Relaxed structures: Ge/Si0.125Ge0.875 on Ge0.90625Sn0.09375(110)

Each layer is strained to the substrate's lattice, and an alloy is one quasirandom cell.

Bulk Ge, strained in its (110) plane (Ge), relaxed in r2SCAN+rVV10:
{"group": "Imma", "cell": {"a": 3.972, "b": 4.054, "c": 5.733}, "sites": [["Ge", "4e", 0, 0.25, 0.1238]]}

Bulk Si0.125Ge0.875, strained in its (110) plane (28 Ge and 4 Si atoms), relaxed in r2SCAN+rVV10:
32
Lattice="8.1077 0 0 0 11.466 0 0 0 7.8863" pbc="T T T"
Si 0.005 0.022 1.012
Ge 2.022 4.304 0.99
Ge 6.086 4.301 0.99
Ge 0.005 5.731 0.986
Ge 4.049 5.724 0.991
Ge 1.995 10.074 0.991
Ge 6.113 10.07 0.991
Ge 4.05 11.464 0.986
Si 0.009 1.418 2.941
Ge 4.046 1.443 2.965
Ge 1.994 2.849 2.979
Ge 6.114 2.821 2.958
Ge 0.009 7.176 2.966
Ge 4.045 7.182 2.961
Ge 2.022 8.621 2.98
Ge 6.085 8.59 2.959
Si 2.018 4.293 4.923
Ge 6.089 4.297 4.924
Ge 0.029 5.7 4.929
Ge 4.024 5.695 4.924
Si 2.023 10.046 4.925
Ge 6.084 10.048 4.925
Ge 4.025 11.435 4.928
Ge 0.028 11.454 4.902
Ge 0.009 1.421 6.918
Ge 4.045 1.443 6.892
Ge 6.086 2.845 6.899
Ge 2.022 2.875 6.877
Ge 0.009 7.176 6.892
Ge 4.045 7.181 6.897
Ge 2.018 8.627 6.879
Ge 6.089 8.596 6.9

A superlattice of the two layers (120 Ge and 8 Si atoms), relaxed in r2SCAN:
128
Lattice="8.1077 0 0 0 11.466 0 0 0 31.6614" pbc="T T T"
Ge 2.027 4.31 0.989
Ge 6.08 4.309 0.989
Ge 0.002 5.73 0.997
Ge 4.051 5.733 0.992
Ge 2.028 10.039 0.987
Ge 6.079 10.038 0.988
Ge 0.002 11.46 0.982
Ge 4.051 11.462 0.996
Ge 4.056 1.442 2.981
Ge 8.106 1.441 2.972
Ge 2.027 2.86 2.973
Ge 6.08 2.865 2.978
Ge 4.056 7.176 2.98
Ge 8.106 7.175 2.982
Ge 2.027 8.593 2.975
Ge 6.081 8.598 2.98
Ge 2.027 4.307 4.962
Ge 6.081 4.308 4.967
Ge 0 5.729 4.967
Ge 4.054 5.729 4.966
Ge 2.027 10.042 4.961
Ge 6.081 10.043 4.967
Ge 0 11.463 4.964
Ge 4.054 11.462 4.967
Ge 0 1.441 6.955
Ge 4.054 1.442 6.953
Ge 2.027 2.862 6.951
Ge 6.081 2.861 6.953
Ge 0 7.175 6.952
Ge 4.054 7.175 6.953
Ge 2.027 8.597 6.951
Ge 6.081 8.596 6.953
Ge 2.027 4.308 8.939
Ge 6.081 4.308 8.94
Ge 0 5.728 8.938
Ge 4.054 5.728 8.94
Ge 2.027 10.042 8.941
Ge 6.081 10.042 8.941
Ge 0 11.463 8.948
Ge 4.054 11.462 8.939
Ge 0 1.444 10.94
Ge 4.054 1.443 10.925
Ge 2.028 2.864 10.929
Ge 6.08 2.864 10.928
Ge 0 7.174 10.924
Ge 4.054 7.173 10.929
Ge 2.027 8.594 10.927
Ge 6.081 8.593 10.926
Ge 2.026 4.308 12.919
Ge 6.082 4.308 12.915
Ge 0 5.729 12.909
Ge 4.054 5.734 12.922
Ge 2.028 10.041 12.914
Ge 6.08 10.041 12.909
Ge 0 11.459 12.928
Ge 4.054 11.461 12.908
Ge 4.056 1.442 14.892
Ge 8.106 1.418 14.938
Ge 2.022 2.851 14.901
Ge 6.086 2.856 14.897
Ge 4.056 7.186 14.91
Ge 8.106 7.178 14.891
Ge 2.02 8.605 14.908
Ge 6.088 8.61 14.903
Si 0.003 0.021 16.913
Ge 2.022 4.3 16.882
Ge 6.086 4.298 16.883
Ge 0.003 5.727 16.87
Ge 4.052 5.717 16.88
Ge 1.993 10.074 16.885
Ge 6.115 10.072 16.885
Ge 4.052 11.461 16.873
Si 0.01 1.416 18.835
Ge 6.115 2.815 18.848
Ge 4.043 7.179 18.849
Ge 6.085 8.585 18.847
Ge 4.044 1.441 18.852
Ge 1.993 2.849 18.873
Ge 0.011 7.173 18.853
Ge 2.022 8.621 18.872
Si 2.017 4.291 20.815
Ge 6.089 4.294 20.811
Ge 0.03 5.697 20.816
Ge 4.023 5.693 20.812
Si 2.022 10.044 20.816
Ge 6.084 10.046 20.812
Ge 4.023 11.432 20.815
Ge 0.029 11.451 20.791
Ge 0.009 1.418 22.803
Ge 4.045 1.441 22.779
Ge 6.086 2.842 22.786
Ge 2.022 2.872 22.766
Ge 0.008 7.175 22.778
Ge 4.044 7.179 22.783
Ge 2.018 8.625 22.767
Ge 6.088 8.595 22.787
Si 0.006 0.019 24.778
Ge 2.022 4.301 24.764
Ge 6.086 4.299 24.764
Ge 0.005 5.73 24.76
Ge 4.049 5.722 24.764
Ge 1.994 10.072 24.763
Ge 6.115 10.069 24.764
Ge 4.05 11.462 24.76
Si 0.009 1.413 26.7
Ge 4.047 1.441 26.74
Ge 6.116 2.817 26.73
Ge 0.009 7.175 26.743
Ge 4.045 7.183 26.733
Ge 6.085 8.59 26.733
Ge 1.993 2.844 26.75
Ge 2.022 8.62 26.752
Si 2.019 4.291 28.689
Ge 6.088 4.294 28.694
Ge 0.03 5.697 28.705
Ge 4.023 5.687 28.687
Si 2.022 10.046 28.695
Ge 6.085 10.047 28.701
Ge 4.024 11.433 28.704
Ge 0.03 11.454 28.658
Ge 2.026 2.883 30.647
Ge 2.025 8.617 30.641
Ge 0.01 1.441 30.652
Ge 4.043 1.441 30.672
Ge 6.08 2.848 30.673
Ge 0.011 7.172 30.671
Ge 4.043 7.168 30.658
Ge 6.082 8.58 30.667
